Relaxed structures from a DFT study of interstitial O in amorphous InGaZnO4 (cooled at 270 K/ps)

They can include metastable forms and reference structures, such as a clean host or a free molecule. Learned potentials proposed many of the starting structures, and made any amorphous part.

A periodic cell (Ga24In24O97Zn24, charge -2), relaxed in HSE06:
169
Lattice="13.0541 0 0 0 13.0541 0 0 0 13.0541" pbc="T T T"
O 9.831 1.938 0.201
O 11.19 4.221 0.201
In 4.695 6.784 0.405
O 10.07 11.747 0.395
O 4.344 11.812 0.402
O 9.639 8.159 0.722
O 7.258 10.227 0.717
Zn 3.655 3.457 0.878
Zn 6.687 4.567 0.958
In 2.521 12.728 1.025
O 0.128 2.448 1.076
O 0.354 12.154 1.058
Ga 11.329 2.606 1.196
Zn 9.458 0.321 1.274
O 8.717 4.868 1.318
O 4.761 9.201 1.327
O 2.18 9.908 1.26
In 9.227 10.109 1.295
O 3.036 1.637 1.563
Ga 0.409 10.134 1.595
Zn 6.596 1.626 1.733
O 6.204 6.289 1.762
Zn 12.223 6.973 1.763
Zn 9.266 6.678 1.924
O 3.035 6.961 1.85
In 5.638 11.036 1.937
O 5.64 3.265 1.953
O 0.369 5.297 1.995
Ga 3.21 8.755 2.263
O 12.73 8.658 2.443
O 11.055 0.59 2.501
O 5.709 0.079 2.613
O 8.286 1.099 2.635
O 2.827 4.245 2.597
Ga 12.61 12.779 2.644
In 1.615 2.442 2.822
Ga 1.967 5.86 2.805
O 10.994 3.215 2.931
Zn 9.27 4.271 3.043
O 10.908 6.204 3.032
O 3.035 12.11 2.967
O 9.929 10.038 3.185
O 13.031 11.09 3.34
Zn 4.564 3.756 3.5
Ga 6.551 6.402 3.536
Zn 4.076 0.502 3.715
O 8.367 6.164 3.69
O 6.735 10.868 3.717
O 0.671 0.658 3.798
In 12.355 4.728 3.774
O 3.297 8.642 4.027
In 9.924 1.53 4.082
In 11.863 9.401 4.174
Zn 1.639 11.888 4.24
In 7.048 13.025 4.23
O 3.496 2.272 4.345
O 5.273 5.34 4.392
O 1.057 6.333 4.359
O 6.076 7.914 4.452
O 0.701 3.295 4.574
O 9.095 3.376 4.721
Ga 9.277 10.793 4.716
O 9.018 12.618 4.728
In 9.911 6.418 5.113
Ga 6.458 9.605 5.053
In 4.268 7.046 5.295
Zn 12.979 1.628 5.427
O 7.007 1.867 5.445
O 10.789 8.2 5.449
O 5.151 12.948 5.48
O 11.412 5.043 5.582
O 0.419 9.219 5.595
Zn 2.992 9.741 5.558
O 10.924 10.819 5.65
Ga 1.146 7.528 5.791
O 8.145 9.838 5.806
O 11.134 1.437 5.891
In 2.51 3.134 6.001
O 2.417 11.515 5.957
Ga 8.035 3.246 6.179
O 3.29 5.12 6.212
O 5.011 9.878 6.156
O 2.822 7.977 6.446
Ga 5.59 1.385 6.473
Zn 5.112 4.584 6.538
Zn 10.591 12.527 6.481
O 6.958 4.561 6.766
Zn 9.509 8.77 6.839
O 1.282 1.479 6.858
O 8.96 6.892 6.904
Zn 12.525 10.338 6.907
Zn 4.357 11.817 6.974
O 4.426 2.689 7.078
In 12.507 4.84 7.249
O 5.314 6.837 7.203
O 0.683 6.588 7.339
Zn 1.596 12.625 7.334
O 9.242 0.409 7.442
O 12.307 12.248 7.461
O 1.321 3.938 7.685
Ga 10.472 1.817 7.778
O 9.097 3.14 7.767
In 7.25 6.414 7.843
Zn 2.467 5.669 7.926
In 4.891 8.748 8.043
O 6.179 0.814 8.123
O 3.308 0.092 8.287
O 11.882 3.069 8.307
Zn 7.866 0.06 8.638
Ga 1.211 2.317 8.616
O 12.57 9.228 8.56
O 9.675 9.649 8.633
O 4.685 10.759 8.595
O 6.912 8.426 8.774
Zn 12.868 7.3 8.991
O 1.143 11.59 8.986
In 4.526 1.622 9.114
O 11.818 5.705 9.074
O 3.156 8.434 9.112
Ga 12.376 12.729 9.264
O 10.874 0.879 9.418
Ga 8.52 3.631 9.456
O 7.535 5.167 9.53
In 1.637 9.701 9.539
Ga 8.036 9.679 9.476
O 7.408 11.431 9.591
O 2.711 2.525 9.744
O 3.057 5.571 9.743
Ga 11.187 9.772 9.655
O 0.617 0.971 9.753
Ga 11.691 4.103 9.909
Ga 5.59 11.355 10.017
In 2.528 12.634 10.248
O 8.117 1.961 10.315
O 11.682 11.373 10.412
O 5.276 2.889 10.604
O 10.033 3.695 10.649
Zn 2.89 7.235 10.598
O 0.85 7.988 10.576
O 4.763 12.914 10.592
In 3.511 4.053 11.025
O 11.135 8.497 11.029
O 12.949 3.643 11.109
In 10.24 1.588 11.236
O 2.422 10.738 11.178
Zn 7.293 5.957 11.287
O 8.4 9.134 11.269
O 5.527 10.136 11.423
Ga 6.801 2.524 11.544
O 9.239 6.16 11.757
Ga 9.642 7.89 11.935
O 12.019 0.749 12.036
In 0.781 1.894 11.974
Ga 12.766 8.277 11.987
O 2.212 0.434 12.128
O 7.574 4.079 12.22
O 6.385 7.366 12.216
O 3.421 7.866 12.263
Ga 6.806 9.15 12.296
Zn 5.166 0.106 12.427
In 11.945 11.804 12.482
O 2.063 3.678 12.557
In 3.66 9.9 12.552
Ga 9.469 4.531 12.65
O 6.545 1.276 12.849
O 4.599 4.784 12.756
O 12.645 6.749 12.925
O 12.653 9.861 12.94
In 0.2 4.704 12.976
